Relaxed crystal structures

KCdF3 (Pm-3m), relaxed in r2SCAN:
{"group": "Pm-3m", "cell": {"a": 4.386}, "sites": [["K", "1a", 0, 0, 0], ["Cd", "1b", 0.5, 0.5, 0.5], ["F", "3c", 0, 0.5, 0.5]]}

KCdF3 (Pnma), relaxed in r2SCAN:
{"group": "Pnma", "cell": {"a": 6.179, "b": 8.636, "c": 6.063}, "sites": [["K", "4c", 0.0439, 0.25, 0.9894], ["Cd", "4b", 0, 0, 0.5], ["F", "4c", 0.4752, 0.25, 0.0792], ["F", "8d", 0.2919, 0.0418, 0.7064]]}

NaCdF3 (Pnma), relaxed in r2SCAN:
{"group": "Pnma", "cell": {"a": 5.935, "b": 8.235, "c": 5.683}, "sites": [["Na", "4c", 0.0599, 0.25, 0.9864], ["Cd", "4b", 0, 0, 0.5], ["F", "4c", 0.4214, 0.25, 0.1386], ["F", "8d", 0.3141, 0.0733, 0.6805]]}

NaCdF3 (R3c), relaxed in r2SCAN:
{"group": "R3c", "cell": {"a": 5.725, "c": 15.004}, "sites": [["Na", "6a", 0, 0, 0.285], ["Cd", "6a", 0, 0, -0.0041], ["F", "18b", 0.0444, 0.3642, 0.0614]]}

LiCdF3 (R3c), relaxed in r2SCAN:
{"group": "R3c", "cell": {"a": 5.363, "c": 13.853}, "sites": [["Li", "6a", 0, 0, 0.298], ["Cd", "6a", 0, 0, 0.0167], ["F", "18b", 0.0109, 0.3946, 0.064]]}

Li2CdF4 (P21/c), relaxed in r2SCAN:
{"group": "P2_1/c", "cell": {"a": 6.248, "b": 4.955, "c": 6.068, "beta": 106.98}, "sites": [["Li", "4e", 0.3836, 0.5583, 0.2917], ["Cd", "2a", 0, 0, 0], ["F", "4e", 0.1285, 0.1459, 0.7176], ["F", "4e", 0.3631, 0.8446, 0.0954]]}

Na2CdF4 (P21/c), relaxed in r2SCAN:
{"group": "P2_1/c", "cell": {"a": 6.762, "b": 5.692, "c": 5.98, "beta": 119.37}, "sites": [["Na", "4e", 0.3309, 0.4876, 0.1157], ["Cd", "2a", 0, 0, 0], ["F", "4e", 0.1381, 0.1999, 0.7828], ["F", "4e", 0.3284, 0.8418, 0.2681]]}

Na2CdF4 (I-42d), relaxed in r2SCAN:
{"group": "I-42d", "cell": {"a": 6.91, "c": 7.002}, "sites": [["Na", "8d", 0.4039, 0.25, 0.125], ["Cd", "4a", 0, 0, 0], ["F", "16e", 0.056, 0.1876, 0.3063]]}

NaCdF3 (P-31c), relaxed in r2SCAN:
{"group": "P-31c", "cell": {"a": 5.746, "c": 10.374}, "sites": [["Na", "4f", "1/3", "2/3", 0.9505], ["Cd", "2b", 0, 0, 0], ["Cd", "2c", "1/3", "2/3", 0.25], ["F", "12i", 0.307, 0.3574, 0.1104]]}

NaCdF3 (Pna21), relaxed in r2SCAN:
{"group": "Pna2_1", "cell": {"a": 5.852, "b": 5.729, "c": 8.163}, "sites": [["Na", "4a", 0.0369, 0.9968, 0.28], ["Cd", "4a", 0.0308, 0.4984, 0.0079], ["F", "4a", 0.4097, 0.1332, 0.2468], ["F", "4a", 0.3799, 0.6502, 0.0476], ["F", "4a", 0.2571, 0.7047, 0.4056]]}
